Relaxed structures from a DFT study of Si on C's site in TaC (Fm-3m)

They can include metastable forms and reference structures, such as a clean host or a free molecule. Learned potentials proposed many of the starting structures, and made any amorphous part.

A periodic cell (C63SiTa64), relaxed in PBEsol:
128
Lattice="0 8.8778 8.8778 8.8778 0 8.8778 8.8778 8.8778 0" pbc="T T T"
Ta 0.003 0.002 0.002
Ta 4.435 4.435 0.002
Si 2.219 2.219 2.218
C 4.443 4.442 2.218
C 6.658 6.657 2.218
C 8.873 8.872 2.218
Ta 4.436 0.002 4.435
C 4.443 2.218 4.442
Ta 0.003 4.435 4.435
C 2.219 4.442 4.442
Ta 4.435 4.435 4.435
C 6.66 4.439 4.439
C 4.439 6.659 4.439
Ta 6.658 6.657 4.441
C 8.876 6.655 4.439
C 6.656 8.876 4.439
Ta 8.88 8.88 4.435
C 11.097 8.872 4.442
C 8.873 11.096 4.442
Ta 11.097 11.096 4.623
C 6.658 2.218 6.657
C 4.439 4.439 6.659
Ta 6.658 4.442 6.657
C 8.876 4.439 6.655
C 2.219 6.657 6.657
Ta 4.442 6.657 6.657
C 6.658 6.657 6.657
Ta 8.874 6.657 6.657
C 11.097 6.657 6.657
C 4.439 8.876 6.655
Ta 6.658 8.873 6.657
C 8.876 8.876 6.659
Ta 11.097 8.878 6.67
C 13.317 8.876 6.659
C 6.658 11.096 6.657
Ta 8.878 11.096 6.67
C 11.097 11.096 6.717
Ta 13.316 11.096 6.67
C 8.876 13.317 6.659
Ta 11.097 13.315 6.67
C 8.873 2.218 8.872
C 6.656 4.439 8.876
Ta 8.881 4.435 8.88
C 11.097 4.442 8.872
C 4.439 6.655 8.876
Ta 6.658 6.657 8.873
C 8.876 6.659 8.876
Ta 11.097 6.67 8.877
C 13.317 6.659 8.876
C 2.219 8.872 8.872
Ta 4.435 8.88 8.88
C 6.66 8.876 8.876
Ta 8.882 8.881 8.881
C 11.097 8.886 8.886
Ta 13.312 8.881 8.881
C 15.534 8.876 8.876
C 4.443 11.096 8.872
Ta 6.671 11.096 8.877
C 8.887 11.096 8.886
Ta 11.097 11.096 8.852
C 13.307 11.096 8.886
Ta 15.523 11.096 8.877
C 6.66 13.317 8.876
Ta 8.882 13.311 8.881
C 11.097 13.306 8.886
Ta 13.312 13.311 8.881
C 8.876 15.533 8.876
Ta 11.097 15.522 8.877
C 8.873 4.442 11.096
Ta 11.097 4.624 11.096
C 6.658 6.657 11.096
Ta 8.878 6.67 11.096
C 11.097 6.717 11.096
Ta 13.315 6.67 11.096
C 4.443 8.872 11.096
Ta 6.671 8.878 11.096
C 8.887 8.886 11.096
Ta 11.097 8.853 11.096
C 13.307 8.886 11.096
Ta 15.523 8.878 11.096
Ta 4.624 11.096 11.096
C 6.718 11.096 11.096
Ta 8.853 11.096 11.096
C 11.097 11.096 11.096
Ta 13.341 11.096 11.096
C 15.476 11.096 11.096
Ta 17.57 11.096 11.096
Ta 6.671 13.315 11.096
C 8.887 13.307 11.096
Ta 11.097 13.34 11.096
C 13.307 13.306 11.096
Ta 15.523 13.315 11.096
Ta 8.878 15.522 11.096
C 11.097 15.475 11.096
Ta 13.316 15.522 11.096
Ta 11.097 17.569 11.096
C 8.876 6.66 13.316
Ta 11.097 6.67 13.315
C 6.66 8.876 13.317
Ta 8.882 8.881 13.311
C 11.097 8.886 13.306
Ta 13.312 8.881 13.311
Ta 6.671 11.096 13.315
C 8.887 11.096 13.306
Ta 11.097 11.096 13.34
C 13.307 11.096 13.306
Ta 15.523 11.096 13.315
Ta 8.882 13.311 13.311
C 11.097 13.307 13.306
Ta 13.312 13.311 13.311
C 15.534 13.317 13.316
Ta 11.097 15.522 13.315
C 13.317 15.533 13.316
Ta 15.536 15.535 13.319
C 8.876 8.876 15.533
Ta 11.097 8.878 15.522
Ta 8.878 11.096 15.522
C 11.097 11.096 15.475
Ta 13.315 11.096 15.522
Ta 11.097 13.315 15.522
C 13.317 13.317 15.533
Ta 15.536 13.32 15.535
Ta 13.32 15.535 15.535
C 15.536 15.535 15.535
Ta 17.751 15.535 15.535
Ta 15.536 17.751 15.535
Ta 11.097 11.096 17.568
Ta 15.536 15.535 17.751
